Relaxed structures from a DFT study of Sc on Ga's site at the I1 stacking fault on (0001) in GaN (P63mc)

They can include metastable forms and reference structures, such as a clean host or a free molecule. Learned potentials proposed many of the starting structures, and made any amorphous part.

A guest at one site (Ga107N108Sc), relaxed in r2SCAN:
216
Lattice="9.551 -5.5143 0 0 11.0286 0 -1.5918 0.9191 23.3344" pbc="T T T"
Ga 1.592 2.757 -0.002
N 4.775 -2.757 1.946
N 7.96 -2.758 1.95
N -0.001 0.001 1.949
N 3.183 0.001 1.949
N 6.367 0 1.946
N 4.774 2.756 1.949
N 7.959 2.757 1.946
N 0.001 5.513 1.95
N 3.182 5.513 1.95
N 6.367 5.514 1.946
N 1.591 8.271 1.946
N 1.591 2.757 1.951
Ga 4.776 -0.92 2.585
Ga 7.958 -0.919 2.585
Ga 0.001 1.838 2.592
Ga 3.182 1.838 2.592
Ga 6.368 1.837 2.585
Ga 1.591 4.593 2.592
Ga 4.776 4.595 2.585
Ga 7.958 4.595 2.585
Ga 0 7.353 2.585
Ga 3.183 7.353 2.585
Ga 6.366 7.351 2.585
Ga 1.591 10.108 2.585
N 4.777 -0.92 4.536
N 7.957 -0.918 4.535
N 0.001 1.839 4.547
N 3.182 1.839 4.547
N 6.368 1.836 4.536
N 1.591 4.593 4.547
N 4.777 4.596 4.535
N 7.957 4.594 4.536
N 0 7.354 4.536
N 3.183 7.354 4.536
N 6.365 7.351 4.536
N 1.591 10.107 4.535
Ga 4.775 -2.758 5.176
Ga 7.954 -2.755 5.173
Ga 3.184 -0.006 5.173
Ga 6.366 0 5.178
Ga 1.591 2.757 5.196
Ga 4.78 2.759 5.173
Ga 7.959 2.757 5.176
Ga -0.005 5.517 5.173
Ga 3.188 5.517 5.173
Ga 6.368 5.514 5.178
Ga 1.591 8.27 5.178
Ga -0.001 11.023 5.173
N 4.775 -2.758 7.127
N 7.947 -2.753 7.121
N 3.185 -0.013 7.121
N 6.366 0 7.131
N 4.787 2.761 7.121
N 7.959 2.757 7.127
N -0.01 5.522 7.121
N 3.193 5.522 7.121
N 6.368 5.514 7.131
N 1.591 8.27 7.131
N -0.002 11.016 7.121
N 1.591 2.757 7.166
Ga 4.778 -0.924 7.771
Ga 7.958 -0.919 7.77
Ga -0.029 1.821 7.754
Ga 3.212 1.821 7.754
Ga 6.372 1.837 7.771
Ga 1.591 4.628 7.754
Ga 4.776 4.595 7.77
Ga 7.955 4.591 7.771
Ga -0.002 7.357 7.771
Ga 3.185 7.357 7.771
Ga 6.362 7.351 7.771
Ga 1.591 10.108 7.77
N 1.591 -0.915 9.725
N 4.792 -0.935 9.724
N 7.963 -0.922 9.725
N -0.101 1.78 9.69
N 3.283 1.78 9.69
N 6.389 1.831 9.724
N 4.771 4.593 9.725
N 7.942 4.579 9.724
N 1.591 4.71 9.69
N 6.345 7.345 9.724
N -0.006 7.374 9.724
N 3.189 7.374 9.724
Sc 1.591 2.757 10.323
Ga 4.775 -2.758 10.371
Ga 7.926 -2.764 10.363
Ga 3.205 -0.025 10.363
Ga 6.371 -0.003 10.364
Ga 4.807 2.75 10.363
Ga 7.959 2.757 10.371
Ga -0.011 5.545 10.363
Ga 3.194 5.545 10.363
Ga 6.363 5.512 10.364
Ga 1.591 8.275 10.364
Ga -0.022 11.003 10.363
N 4.775 -2.758 12.325
N 7.956 -2.756 12.322
N 3.184 -0.004 12.322
N 6.366 0 12.321
N 4.778 2.758 12.322
N 7.959 2.757 12.325
N -0.003 5.516 12.322
N 3.186 5.516 12.322
N 6.367 5.514 12.321
N 1.591 8.27 12.321
N -0.001 11.025 12.322
N 1.591 2.757 12.401
Ga 7.959 -4.595 12.965
Ga 6.365 -1.837 12.967
Ga 1.591 0.91 12.984
Ga 4.774 0.919 12.965
Ga 7.957 0.919 12.967
Ga -0.008 3.68 12.984
Ga 3.191 3.68 12.984
Ga 6.369 3.677 12.967
Ga 1.591 6.432 12.965
Ga 4.777 6.434 12.967
Ga 0 9.188 12.967
Ga 3.183 9.188 12.967
N 7.959 -4.595 14.918
N 6.366 -1.838 14.919
N 1.591 0.91 14.932
N 4.774 0.919 14.918
N 7.958 0.919 14.919
N -0.008 3.68 14.932
N 3.19 3.68 14.932
N 6.368 3.676 14.919
N 1.591 6.432 14.918
N 4.776 6.434 14.919
N 0 9.189 14.919
N 3.183 9.189 14.919
Ga 4.775 -2.758 15.558
Ga 7.955 -2.758 15.563
Ga 3.186 -0.003 15.563
Ga 6.366 0 15.558
Ga 1.591 2.757 15.552
Ga 4.779 2.756 15.563
Ga 7.959 2.757 15.558
Ga -0.002 5.517 15.563
Ga 3.184 5.517 15.563
Ga 6.367 5.514 15.558
Ga 1.591 8.27 15.558
Ga -0.003 11.025 15.563
N 4.775 -2.758 17.511
N 7.957 -2.758 17.514
N 3.185 -0.001 17.514
N 6.367 0 17.511
N 1.591 2.757 17.508
N 4.777 2.756 17.514
N 7.959 2.757 17.511
N 0 5.516 17.514
N 3.183 5.516 17.514
N 6.367 5.514 17.511
N 1.591 8.271 17.511
N -0.002 11.027 17.514
Ga 1.591 0.919 18.148
Ga 0 3.676 18.148
Ga 3.183 3.676 18.148
Ga 6.366 -1.838 18.151
Ga 4.776 0.918 18.152
Ga 7.958 0.919 18.151
Ga 6.368 3.676 18.151
Ga 1.591 6.434 18.152
Ga 4.776 6.433 18.151
Ga 7.958 6.433 18.152
Ga -0.001 9.189 18.151
Ga 3.183 9.189 18.151
N 7.959 -4.596 20.103
N 3.183 -1.839 20.102
N 6.367 -1.838 20.102
N 1.591 0.919 20.101
N 4.776 0.918 20.103
N 7.959 0.919 20.102
N 0 3.676 20.101
N 3.183 3.676 20.101
N 6.367 3.676 20.102
N 1.591 6.433 20.103
N 4.775 6.433 20.102
N 0 9.19 20.102
Ga 4.775 -2.757 20.741
Ga 7.959 -2.757 20.741
Ga 0 0 20.74
Ga 3.183 0 20.74
Ga 6.367 0 20.742
Ga 1.591 2.757 20.74
Ga 4.775 2.757 20.74
Ga 7.959 2.757 20.741
Ga -0.001 5.513 20.741
Ga 3.183 5.514 20.741
Ga 6.367 5.514 20.741
Ga 1.591 8.271 20.741
N 4.776 -2.757 22.692
N 7.959 -2.757 22.693
N 0 0 22.693
N 3.183 0 22.692
N 6.368 -0.001 22.693
N 1.591 2.757 22.692
N 4.775 2.757 22.692
N 7.959 2.756 22.692
N 0 5.513 22.693
N 3.183 5.514 22.693
N 6.367 5.514 22.692
N 1.592 8.271 22.692
Ga 3.183 -1.838 23.33
Ga 6.368 -1.839 23.332
Ga -1.592 0.92 23.332
Ga 1.591 0.92 23.332
Ga 4.775 0.919 23.329
Ga 3.183 3.675 23.332
Ga 6.367 3.676 23.33
Ga -1.591 6.433 23.332
Ga 1.591 6.433 23.332
Ga 4.775 6.433 23.33
Ga 0 9.19 23.33

A guest at one site (Ga107N108Sc), relaxed in r2SCAN:
216
Lattice="9.551 -5.5143 0 0 11.0286 0 -1.5918 0.9191 23.3344" pbc="T T T"
Ga 7.96 -2.757 -0.001
Ga 0 -0.001 -0.002
Ga 1.592 2.757 -0.002
Ga 7.959 2.757 -0.001
Ga 0 5.514 -0.001
Ga 3.184 5.514 -0.001
Ga 6.368 5.514 -0.001
N 4.776 -2.757 1.949
N 7.96 -2.758 1.95
N 0 0 1.95
N 3.184 0 1.949
N 6.367 0 1.949
N 1.592 2.757 1.95
N 4.775 2.757 1.949
N 0 5.514 1.95
N 6.368 5.514 1.95
N 1.592 8.272 1.949
N 7.959 2.757 1.95
N 3.184 5.514 1.95
Ga 6.368 -3.676 2.588
Ga 1.592 -0.919 2.588
Ga 4.776 -0.919 2.588
Ga 7.959 -0.919 2.588
Ga 0 1.838 2.588
Ga 3.184 1.838 2.588
Ga 6.367 1.838 2.587
Ga 1.592 4.595 2.589
Ga 4.776 4.595 2.588
Ga 7.959 4.595 2.589
Ga 0 7.353 2.588
Ga 3.184 7.353 2.587
N 6.368 -3.676 4.538
N 1.592 -0.919 4.54
N 4.776 -0.919 4.54
N 7.96 -0.92 4.538
N 0 1.838 4.54
N 3.184 1.838 4.54
N 6.367 1.838 4.538
N 1.592 4.595 4.54
N 4.775 4.594 4.538
N 7.959 4.595 4.54
N 0.001 7.353 4.538
N 3.184 7.353 4.538
Ga 7.959 -2.757 5.178
Ga 0 0 5.179
Ga 3.184 0 5.178
Ga 6.369 0 5.177
Ga 1.592 2.757 5.179
Ga 4.776 2.757 5.178
Ga 7.959 2.756 5.177
Ga -0.001 5.515 5.177
Ga 3.185 5.515 5.177
Ga 6.366 5.514 5.177
Ga 1.592 8.271 5.178
Ga 4.776 8.27 5.177
N 7.959 -2.757 7.13
N 3.185 -0.001 7.131
N 6.371 0 7.127
N 1.592 2.759 7.131
N 4.776 2.757 7.13
N 7.958 2.754 7.127
N -0.002 5.517 7.127
N 3.186 5.517 7.127
N 6.364 5.514 7.127
N 1.592 8.271 7.13
N 4.777 8.268 7.127
N -0.001 11.028 7.131
Ga 6.369 -3.678 7.77
Ga 1.592 -0.919 7.769
Ga 4.782 -0.923 7.76
Ga 7.961 -0.919 7.77
Ga 0 1.838 7.769
Ga 3.184 1.838 7.769
Ga 6.366 1.836 7.77
Ga 1.592 4.602 7.76
Ga 4.774 4.595 7.77
Ga 7.953 4.592 7.76
Ga -0.001 7.354 7.77
Ga 3.185 7.354 7.77
N 1.592 -0.917 9.722
N 4.791 -0.928 9.706
N 7.965 -0.921 9.723
N 0.002 1.837 9.722
N 3.182 1.837 9.722
N 6.363 1.834 9.723
N 1.592 4.613 9.706
N 4.77 4.593 9.723
N 7.944 4.586 9.706
N 6.372 7.348 9.723
N -0.001 7.358 9.723
N 3.185 7.358 9.723
Ga 3.204 -0.012 10.341
Ga 1.592 2.781 10.341
Ga -0.02 11.017 10.341
Ga 4.782 -2.76 10.36
Ga 7.962 -2.759 10.364
Ga 6.373 -0.005 10.36
Ga 4.773 2.755 10.364
Ga 7.953 2.755 10.36
Ga 0.001 5.521 10.36
Ga 3.183 5.521 10.36
Ga 6.362 5.51 10.36
Ga 1.592 8.275 10.364
N 7.964 -2.76 12.321
N 3.271 -0.05 12.282
N 6.388 -0.008 12.315
N 7.942 2.744 12.315
N 4.771 2.754 12.321
N 1.592 2.857 12.282
N -0.003 5.535 12.315
N 3.187 5.535 12.315
N 6.347 5.506 12.315
N 1.592 8.276 12.321
N 4.793 8.258 12.315
N -0.087 10.978 12.282
Ga 6.373 -1.841 12.962
Sc 1.592 0.919 12.962
Ga 4.805 0.909 12.957
Ga 7.959 0.919 12.964
Ga -0.006 3.706 12.957
Ga 3.19 3.706 12.957
Ga 6.362 3.673 12.962
Ga 1.592 6.439 12.962
Ga 4.776 6.433 12.964
Ga 7.93 6.424 12.957
Ga -0.023 9.17 12.957
Ga 3.207 9.17 12.957
N 3.187 -1.839 14.916
N 6.368 -1.839 14.916
N 4.778 0.917 14.916
N 7.959 0.919 14.917
N 0.001 3.679 14.916
N 3.183 3.679 14.916
N 6.367 3.675 14.916
N 1.592 6.434 14.916
N 4.776 6.433 14.917
N 7.957 6.431 14.916
N -0.003 9.189 14.916
N 1.592 0.919 15.021
Ga 4.778 -2.759 15.558
Ga 7.961 -2.758 15.555
Ga 3.196 -0.007 15.584
Ga 6.37 -0.001 15.558
Ga 1.592 2.771 15.584
Ga 4.774 2.756 15.555
Ga 7.957 2.756 15.558
Ga 0 5.517 15.558
Ga 3.184 5.517 15.558
Ga 6.365 5.513 15.558
Ga 1.592 8.273 15.555
Ga -0.012 11.021 15.584
N 4.777 -2.758 17.511
N 7.96 -2.758 17.51
N 3.193 -0.005 17.53
N 6.369 -0.001 17.511
N 1.592 2.767 17.53
N 4.775 2.756 17.51
N 7.958 2.756 17.511
N 0 5.516 17.511
N 3.184 5.516 17.511
N 6.366 5.514 17.51
N 1.592 8.272 17.51
N -0.009 11.023 17.53
Ga 6.368 -1.839 18.15
Ga 1.592 0.919 18.146
Ga 6.367 3.676 18.15
Ga 1.592 6.434 18.15
Ga 4.781 0.92 18.157
Ga 7.959 0.919 18.15
Ga -0.003 3.68 18.157
Ga 3.187 3.68 18.157
Ga 4.776 6.433 18.15
Ga 7.954 6.434 18.157
Ga -0.001 9.185 18.157
Ga 3.185 9.185 18.157
N 7.957 -4.594 20.107
N 6.367 -1.838 20.102
N 1.592 0.919 20.102
N 4.778 0.92 20.107
N 7.959 0.919 20.102
N -0.002 3.677 20.107
N 3.186 3.677 20.107
N 6.368 3.676 20.102
N 1.592 6.433 20.102
N 4.776 6.433 20.102
N 0 9.188 20.107
N 3.184 9.188 20.107
Ga 4.777 -2.758 20.743
Ga 7.958 -2.757 20.745
Ga 0.001 0 20.741
Ga 3.183 0 20.741
Ga 6.369 -0.001 20.743
Ga 1.592 2.756 20.741
Ga 4.777 2.758 20.745
Ga 7.959 2.756 20.743
Ga 0 5.515 20.743
Ga 3.184 5.515 20.743
Ga 6.367 5.514 20.743
Ga 1.592 8.27 20.745
N 4.776 -2.758 22.694
N 7.959 -2.757 22.695
N 0 0 22.693
N 3.184 0 22.693
N 6.368 -0.001 22.694
N 1.592 2.757 22.693
N 4.776 2.757 22.695
N 7.959 2.757 22.694
N 0 5.515 22.694
N 3.184 5.515 22.694
N 6.367 5.514 22.694
N 1.592 8.271 22.695
Ga 3.184 -1.838 23.332
Ga 1.592 0.919 23.332
Ga 4.776 0.918 23.332
Ga 3.183 3.676 23.332
Ga 0 9.191 23.332

A guest at one site (Ga107N108Sc), relaxed in r2SCAN:
216
Lattice="9.551 -5.5143 0 0 11.0286 0 -1.5918 0.9191 23.3344" pbc="T T T"
Ga 3.184 0.002 -0.001
Ga 1.593 2.756 -0.001
Ga 4.774 2.756 -0.001
N 7.958 -2.756 1.943
N 6.369 -0.001 1.942
N 7.961 2.758 1.943
N -0.002 5.515 1.943
N 3.184 5.517 1.942
N 6.369 5.515 1.943
N 1.592 8.27 1.943
N 4.775 8.27 1.943
N -0.002 11.027 1.942
N 3.184 0.002 1.954
N 1.594 2.756 1.954
N 4.774 2.756 1.954
Ga 6.368 -3.676 2.583
Ga 4.78 -0.922 2.58
Ga 7.96 -0.919 2.585
Ga -0.005 1.836 2.58
Ga 3.184 1.838 2.603
Ga 6.372 1.836 2.58
Ga 1.592 4.6 2.58
Ga 4.776 4.601 2.58
Ga 7.959 4.595 2.585
Ga 0 7.352 2.583
Ga 3.184 7.353 2.585
Ga 1.588 10.107 2.58
N 6.368 -3.676 4.533
N 4.785 -0.927 4.529
N 7.96 -0.919 4.538
N -0.012 1.834 4.528
N 6.379 1.834 4.528
N 1.59 4.607 4.529
N 4.778 4.608 4.528
N 7.959 4.595 4.538
N 0 7.352 4.533
N 3.184 7.353 4.538
N 1.582 10.102 4.529
N 3.184 1.838 4.573
Ga 7.954 -2.756 5.178
Ga 0 0 5.178
Ga 3.184 -0.033 5.161
Ga 6.368 0 5.178
Ga 1.563 2.774 5.161
Ga 4.804 2.774 5.161
Ga 7.965 2.758 5.178
Ga -0.004 5.519 5.178
Ga 3.184 5.514 5.178
Ga 6.371 5.519 5.178
Ga 1.59 8.266 5.178
Ga 4.778 8.266 5.178
N 7.936 -2.75 7.13
N 3.183 -0.116 7.097
N 0.005 0.003 7.133
N 6.362 0.003 7.133
N 1.491 2.815 7.097
N 4.877 2.816 7.096
N 7.982 2.764 7.13
N -0.018 5.53 7.13
N 3.184 5.508 7.133
N 6.385 5.531 7.13
N 1.587 8.248 7.13
N 4.781 8.248 7.13
Sc 3.184 1.839 7.731
Ga 6.367 -3.676 7.779
Ga 4.784 -0.952 7.772
Ga 7.955 -0.916 7.772
Ga -0.033 1.847 7.772
Ga 6.4 1.847 7.772
Ga 1.568 4.619 7.772
Ga 4.8 4.619 7.772
Ga 7.964 4.598 7.772
Ga 3.184 7.347 7.772
Ga 0 7.352 7.779
Ga 1.583 10.077 7.772
N 6.367 -3.676 9.732
N 4.776 -0.923 9.729
N 7.958 -0.919 9.727
N -0.003 1.84 9.728
N 6.371 1.84 9.728
N 1.589 4.597 9.728
N 4.779 4.597 9.728
N 7.96 4.596 9.727
N 0 7.352 9.732
N 3.184 7.351 9.727
N 1.592 10.106 9.728
N 3.183 1.838 9.802
Ga 7.957 -2.755 10.37
Ga 0.001 0 10.365
Ga 3.184 -0.009 10.386
Ga 6.366 0 10.365
Ga 1.584 2.761 10.386
Ga 4.783 2.761 10.386
Ga 7.961 2.759 10.37
Ga -0.003 5.515 10.37
Ga 3.183 5.513 10.365
Ga 6.37 5.515 10.37
Ga 1.593 8.268 10.37
Ga 4.775 8.268 10.37
N 7.958 -2.755 12.324
N 0.001 0.001 12.321
N 3.184 -0.009 12.338
N 6.366 0.001 12.321
N 1.584 2.761 12.337
N 4.783 2.761 12.338
N 7.961 2.759 12.324
N -0.002 5.515 12.324
N 3.184 5.513 12.321
N 6.37 5.515 12.324
N 1.593 8.269 12.324
N 4.775 8.269 12.324
Ga 7.961 -4.594 12.965
Ga 6.365 -1.838 12.965
Ga 1.592 0.919 12.968
Ga 4.775 0.919 12.968
Ga 7.958 0.92 12.965
Ga -0.005 3.679 12.972
Ga 3.184 3.676 12.968
Ga 6.372 3.679 12.972
Ga 1.591 6.431 12.965
Ga 4.776 6.431 12.965
Ga 0.002 9.191 12.965
Ga 3.184 9.184 12.972
N 7.96 -4.595 14.917
N 6.367 -1.838 14.917
N 1.592 0.919 14.92
N 4.776 0.919 14.92
N 7.959 0.92 14.917
N -0.002 3.677 14.922
N 3.184 3.676 14.92
N 6.37 3.677 14.922
N 1.592 6.432 14.917
N 4.776 6.432 14.917
N 0.001 9.191 14.917
N 3.184 9.188 14.922
Ga 4.776 -2.758 15.558
Ga 7.958 -2.757 15.558
Ga 0 0 15.557
Ga 3.184 -0.001 15.557
Ga 6.367 0 15.557
Ga 1.591 2.758 15.557
Ga 4.776 2.757 15.557
Ga 7.961 2.757 15.558
Ga -0.001 5.515 15.558
Ga 3.184 5.514 15.557
Ga 6.368 5.515 15.558
Ga 1.591 8.27 15.558
N 4.776 -2.757 17.509
N 7.959 -2.757 17.509
N 0 0 17.509
N 3.184 0 17.509
N 6.368 0 17.509
N 1.592 2.757 17.509
N 4.775 2.757 17.509
N 7.96 2.757 17.509
N 0 5.515 17.509
N 3.184 5.514 17.509
N 6.368 5.515 17.509
N 1.592 8.271 17.509
Ga 7.96 -4.595 18.148
Ga 3.184 -1.838 18.147
Ga 6.368 -1.838 18.148
Ga 1.592 0.919 18.148
Ga 4.775 0.919 18.147
Ga 7.959 0.919 18.148
Ga 0 3.676 18.148
Ga 3.184 3.676 18.148
Ga 6.367 3.676 18.147
Ga 1.592 6.433 18.148
Ga 4.775 6.433 18.148
Ga 0 9.191 18.148
N 7.96 -4.595 20.1
N 3.184 -1.838 20.098
N 6.368 -1.838 20.099
N 1.592 0.92 20.1
N 4.775 0.919 20.099
N 7.96 0.919 20.099
N 0 3.676 20.099
N 3.183 3.676 20.1
N 6.367 3.676 20.099
N 1.592 6.433 20.1
N 4.775 6.433 20.099
N 0 9.191 20.099
Ga 4.776 -2.757 20.737
Ga 7.96 -2.757 20.739
Ga 0.001 0 20.739
Ga 3.183 0 20.738
Ga 6.367 0 20.736
Ga 1.592 2.757 20.74
Ga 4.775 2.758 20.738
Ga 7.959 2.757 20.737
Ga 0 5.514 20.739
Ga 3.184 5.514 20.739
Ga 6.367 5.514 20.736
Ga 1.592 8.272 20.736
N 4.776 -2.757 22.688
N 7.96 -2.756 22.691
N 0.001 0.001 22.691
N 3.183 0.001 22.691
N 6.367 0 22.687
N 1.592 2.757 22.692
N 4.775 2.758 22.691
N 7.959 2.757 22.688
N 0 5.513 22.691
N 3.184 5.513 22.691
N 6.368 5.514 22.687
N 1.592 8.271 22.687
Ga 7.959 -4.596 23.326
Ga 3.183 -1.839 23.326
Ga 6.367 -1.837 23.326
Ga 4.776 0.919 23.326
Ga 7.958 0.919 23.326
Ga 6.368 3.677 23.326
Ga 1.592 6.434 23.326
Ga 4.777 6.434 23.326
Ga 0 9.19 23.326

A guest at one site (Ga107N108Sc), relaxed in r2SCAN:
216
Lattice="9.551 -5.5143 0 0 11.0286 0 -1.5918 0.9191 23.3344" pbc="T T T"
Ga 4.776 -2.758 0.001
Ga 7.959 -2.757 0.001
Ga 0 -0.001 0.002
Ga 3.184 0 -0.002
Ga 6.369 -0.001 0.002
Ga 1.593 2.757 -0.002
Ga 4.775 2.757 -0.002
Ga 7.96 2.757 0.001
Ga 0 5.514 0.001
Ga 3.184 5.515 0.002
Ga 6.368 5.514 0.001
Ga 1.592 8.271 0.001
N 4.776 -2.758 1.952
N 7.96 -2.757 1.952
N 0 0 1.953
N 3.184 0 1.951
N 6.368 -0.001 1.953
N 1.592 2.757 1.951
N 4.776 2.757 1.951
N 7.96 2.757 1.952
N 0 5.514 1.952
N 3.184 5.514 1.953
N 6.368 5.514 1.953
N 1.592 8.271 1.953
Ga 6.368 -3.676 2.591
Ga 1.593 -0.919 2.59
Ga 4.775 -0.919 2.59
Ga 7.96 -0.92 2.592
Ga 0.001 1.838 2.591
Ga 3.184 1.838 2.59
Ga 6.367 1.838 2.59
Ga 1.592 4.595 2.591
Ga 4.776 4.595 2.59
Ga 7.96 4.595 2.591
Ga 0 7.352 2.591
Ga 3.184 7.352 2.591
N 6.368 -3.676 4.542
N 1.592 -0.919 4.542
N 4.776 -0.919 4.542
N 7.96 -0.92 4.543
N 0.001 1.838 4.543
N 3.184 1.838 4.542
N 6.367 1.838 4.542
N 1.592 4.595 4.543
N 4.775 4.595 4.542
N 7.96 4.595 4.543
N 0.001 7.352 4.542
N 3.184 7.352 4.543
Ga 4.776 -2.757 5.18
Ga 7.96 -2.758 5.182
Ga 0.001 0 5.182
Ga 3.184 0 5.182
Ga 6.368 0 5.18
Ga 1.592 2.757 5.182
Ga 4.775 2.757 5.182
Ga 7.96 2.757 5.18
Ga 0.001 5.514 5.182
Ga 3.184 5.514 5.182
Ga 6.367 5.514 5.18
Ga 1.592 8.272 5.18
N 4.776 -2.757 7.131
N 7.961 -2.758 7.134
N 0 0.001 7.134
N 3.184 0.001 7.134
N 6.369 -0.001 7.13
N 1.592 2.757 7.134
N 4.775 2.756 7.134
N 7.96 2.757 7.131
N 0.002 5.514 7.134
N 3.183 5.514 7.134
N 6.367 5.514 7.131
N 1.592 8.272 7.131
Ga 1.592 -0.919 7.771
Ga 4.777 -0.92 7.769
Ga 7.96 -0.919 7.771
Ga 0.002 1.839 7.775
Ga 3.183 1.839 7.775
Ga 6.369 1.837 7.769
Ga 1.592 4.593 7.775
Ga 4.776 4.595 7.771
Ga 7.958 4.595 7.769
Ga 0.001 7.353 7.769
Ga 3.184 7.353 7.769
Ga 6.367 7.351 7.769
N 1.592 -0.919 9.723
N 4.779 -0.92 9.72
N 7.96 -0.919 9.723
N 0.003 1.839 9.73
N 3.182 1.839 9.73
N 6.37 1.836 9.72
N 1.592 4.592 9.73
N 4.776 4.595 9.723
N 7.957 4.594 9.72
N 6.366 7.35 9.72
N 0.001 7.355 9.72
N 3.183 7.355 9.72
Ga 4.776 -2.757 10.359
Ga 7.955 -2.759 10.356
Ga 3.188 -0.003 10.356
Ga 6.369 -0.001 10.362
Ga 1.592 2.757 10.379
Ga 4.78 2.755 10.356
Ga 7.96 2.757 10.359
Ga 0 5.519 10.356
Ga 3.185 5.519 10.356
Ga 6.367 5.513 10.362
Ga 1.592 8.272 10.362
Ga -0.003 11.025 10.356
N 4.776 -2.757 12.311
N 7.948 -2.761 12.307
N 3.193 -0.008 12.307
N 6.368 0 12.316
N 4.787 2.753 12.307
N 7.96 2.757 12.311
N -0.002 5.526 12.307
N 3.187 5.526 12.307
N 6.368 5.514 12.316
N 1.592 8.271 12.316
N -0.008 11.02 12.307
N 1.592 2.757 12.352
Ga 1.592 0.886 12.943
Ga -0.028 3.692 12.943
Ga 3.213 3.692 12.943
Ga 7.96 -4.595 12.958
Ga 6.362 -1.837 12.959
Ga 4.776 0.919 12.958
Ga 7.956 0.923 12.959
Ga 6.373 3.677 12.959
Ga 1.592 6.433 12.958
Ga 4.78 6.437 12.959
Ga -0.001 9.185 12.959
Ga 3.186 9.185 12.959
N 7.965 -4.593 14.914
N 6.345 -1.831 14.911
N 1.592 0.803 14.878
N 4.771 0.922 14.914
N 7.942 0.935 14.911
N -0.1 3.734 14.878
N 3.285 3.734 14.878
N 6.391 3.683 14.911
N 1.592 6.427 14.914
N 4.794 6.449 14.911
N -0.005 9.167 14.911
N 3.189 9.167 14.911
Sc 1.592 2.757 15.514
Ga 4.776 -2.757 15.559
Ga 7.927 -2.749 15.552
Ga 3.193 -0.033 15.552
Ga 6.363 0.002 15.553
Ga 4.809 2.765 15.552
Ga 7.96 2.757 15.559
Ga -0.023 5.538 15.552
Ga 3.208 5.538 15.552
Ga 6.372 5.517 15.553
Ga 1.592 8.266 15.553
Ga -0.009 10.995 15.552
N 4.776 -2.757 17.512
N 7.956 -2.756 17.509
N 3.185 -0.004 17.509
N 6.367 0 17.508
N 4.779 2.758 17.509
N 7.96 2.757 17.512
N -0.002 5.516 17.509
N 3.187 5.516 17.509
N 6.369 5.514 17.508
N 1.592 8.27 17.508
N 0 11.025 17.509
N 1.592 2.757 17.584
Ga 7.96 -4.595 18.148
Ga 4.775 0.919 18.148
Ga 1.592 6.432 18.148
Ga 6.366 -1.837 18.152
Ga 1.592 0.909 18.167
Ga 7.957 0.92 18.152
Ga -0.008 3.681 18.167
Ga 3.192 3.681 18.167
Ga 6.37 3.678 18.152
Ga 4.779 6.434 18.152
Ga 0.001 9.187 18.152
Ga 3.184 9.187 18.152
N 7.96 -4.595 20.102
N 6.367 -1.838 20.104
N 1.592 0.911 20.116
N 4.775 0.919 20.102
N 7.958 0.919 20.104
N -0.007 3.68 20.116
N 3.191 3.68 20.116
N 6.369 3.677 20.104
N 1.592 6.432 20.102
N 4.777 6.434 20.104
N 0.001 9.189 20.104
N 3.184 9.189 20.104
Ga 4.776 -2.757 20.743
Ga 7.956 -2.758 20.747
Ga 3.186 -0.003 20.747
Ga 6.367 0 20.743
Ga 1.592 2.757 20.737
Ga 4.779 2.756 20.747
Ga 7.96 2.757 20.743
Ga -0.001 5.517 20.747
Ga 3.185 5.517 20.747
Ga 6.369 5.515 20.743
Ga 1.592 8.27 20.743
Ga -0.002 11.026 20.747
N 4.776 -2.757 22.695
N 7.958 -2.758 22.698
N 3.186 -0.001 22.698
N 6.368 0 22.695
N 1.592 2.757 22.693
N 4.777 2.756 22.698
N 7.96 2.757 22.695
N 0.001 5.516 22.698
N 3.184 5.516 22.698
N 6.368 5.514 22.695
N 1.592 8.271 22.695
N -0.001 11.027 22.698
